Relaxed surfaces of YGaF6 (R-3)

Miller indices refer to the conventional cell with roughly a = 5.4 Å, c = 14.0 Å. A slab's termination, or an adsorbate's site, needn't be the most stable one. Unless it was free, the lattice is the bulk crystal's, which may come from another functional.

A (01-12) slab (12 F, 2 Ga and 2 Y atoms), relaxed in r2SCAN with the first 2 atoms held:
16
Lattice="5.4199 0 0 0 5.6558 0 0 0 23.4208" pbc="T T F"
F 3.253 3.405 11.56
F 4.877 0.578 11.861
F 0.526 0.446 7.687
F 3.715 2.172 9.174
F 3.447 4.766 9.22
Y 5.148 0.507 9.484
Ga 2.499 3.346 9.929
F 1.316 1.939 10.084
F 1.027 4.454 10.079
F 1.394 2.044 13.337
F 1.683 5.185 13.341
Ga 0.211 0.637 13.492
Y 2.982 3.476 13.937
F 4.415 1.811 14.246
F 4.683 4.872 14.201
F 2.184 3.537 15.734

A (01-12) slab with CO added as an adsorbate (1 C, 12 F, 2 Ga, 1 O and 2 Y atoms), relaxed in r2SCAN with the first 9 atoms held:
18
Lattice="5.4199 0 0 0 5.6558 0 0 0 23.4208" pbc="T T F"
F 0.526 0.446 6.437
F 3.715 2.172 7.924
F 3.447 4.766 7.97
Y 5.148 0.507 8.234
Ga 2.499 3.346 8.679
F 1.316 1.939 8.834
F 1.027 4.454 8.829
F 3.253 3.405 10.31
F 4.877 0.578 10.611
F 1.655 1.551 11.98
F 1.194 4.64 12.021
Ga 0.141 0.498 12.301
Y 2.857 3.303 12.569
F 4.608 2.012 12.874
F 4.161 5.05 12.93
F 2.057 3.162 14.412
C 0.821 0.44 14.503
O 1.052 0.403 15.597

A (01-12) slab with CO added as an adsorbate (1 C, 12 F, 2 Ga, 1 O and 2 Y atoms), relaxed in r2SCAN with the first 9 atoms held:
18
Lattice="5.4199 0 0 0 5.6558 0 0 0 23.4208" pbc="T T F"
F 0.526 0.446 6.437
F 3.715 2.172 7.924
F 3.447 4.766 7.97
Y 5.148 0.507 8.234
Ga 2.499 3.346 8.679
F 1.316 1.939 8.834
F 1.027 4.454 8.829
F 3.253 3.405 10.31
F 4.877 0.578 10.611
F 1.258 2.145 12.082
F 1.668 5.26 12.064
Ga 0.159 0.667 12.277
Y 2.91 3.513 12.631
F 4.252 1.786 12.948
F 4.651 4.842 12.909
F 2.218 3.607 14.496
O 0.924 0.753 14.577
C 1.363 0.718 15.62
